Relaxed crystal structures

HgGaSbTe (R3m), relaxed in r2SCAN+rVV10:
{"group": "R3m", "cell": {"a": 4.422, "c": 22.21}, "sites": [["Hg", "3a", 0, 0, 0], ["Ga", "3a", 0, 0, 0.4921], ["Sb", "3a", 0, 0, 0.1227], ["Te", "3a", 0, 0, 0.611]]}

HgGa4Sb4Te (R3m), relaxed in r2SCAN+rVV10:
{"group": "R3m", "cell": {"a": 4.352, "c": 54.059}, "sites": [["Hg", "3a", 0, 0, 0], ["Ga", "3a", 0, 0, 0.196], ["Ga", "3a", 0, 0, 0.3993], ["Ga", "3a", 0, 0, 0.594], ["Ga", "3a", 0, 0, 0.7976], ["Sb", "3a", 0, 0, 0.0502], ["Sb", "3a", 0, 0, 0.245], ["Sb", "3a", 0, 0, 0.4483], ["Sb", "3a", 0, 0, 0.8466], ["Te", "3a", 0, 0, 0.6425]]}

HgGa4Sb4Te (Cm), relaxed in r2SCAN+rVV10:
{"group": "Cm", "cell": {"a": 14.526, "b": 4.342, "c": 10.748, "beta": 119.24}, "sites": [["Hg", "2a", 0.996, 0, 0.995], ["Ga", "2a", 0.8137, 0, 0.2153], ["Ga", "2a", 0.6144, 0, 0.4259], ["Ga", "2a", 0.4096, 0, 0.605], ["Ga", "2a", 0.2056, 0, 0.8106], ["Sb", "2a", 0.007, 0, 0.748], ["Sb", "2a", 0.7966, 0, 0.9607], ["Te", "2a", 0.6194, 0, 0.1817], ["Sb", "2a", 0.4121, 0, 0.3598], ["Sb", "2a", 0.2148, 0, 0.5691]]}

MgGa2Te4 (I-4), relaxed in r2SCAN+rVV10:
{"group": "I-4", "cell": {"a": 6.17, "c": 11.737}, "sites": [["Mg", "2a", 0, 0, 0], ["Ga", "2b", 0, 0, 0.5], ["Ga", "2c", 0, 0.5, 0.25], ["Te", "8g", 0.2274, 0.2487, 0.6369]]}

LaGaTe2 (P21/m), relaxed in r2SCAN+rVV10:
{"group": "P2_1/m", "cell": {"a": 6.293, "b": 4.503, "c": 8.839, "beta": 110.32}, "sites": [["La", "2e", 0.1359, 0.25, 0.2919], ["Ga", "2e", 0.2663, 0.25, 0.8125], ["Te", "2e", 0.7043, 0.25, 0.4207], ["Te", "2e", 0.7241, 0.25, 0.9306]]}

LaGaTe2 (R-3m), relaxed in r2SCAN+rVV10:
{"group": "R-3m", "cell": {"a": 4.549, "c": 22.692}, "sites": [["Ga", "3a", 0, 0, 0], ["La", "3b", 0, 0, 0.5], ["Te", "6c", 0, 0, 0.2493]]}

LaGaTe2 (P21/m), relaxed in r2SCANh:
{"group": "P2_1/m", "cell": {"a": 6.313, "b": 4.548, "c": 8.871, "beta": 110.33}, "sites": [["La", "2e", 0.1358, 0.25, 0.2914], ["Ga", "2e", 0.2682, 0.25, 0.812], ["Te", "2e", 0.7061, 0.25, 0.4216], ["Te", "2e", 0.7242, 0.25, 0.9294]]}
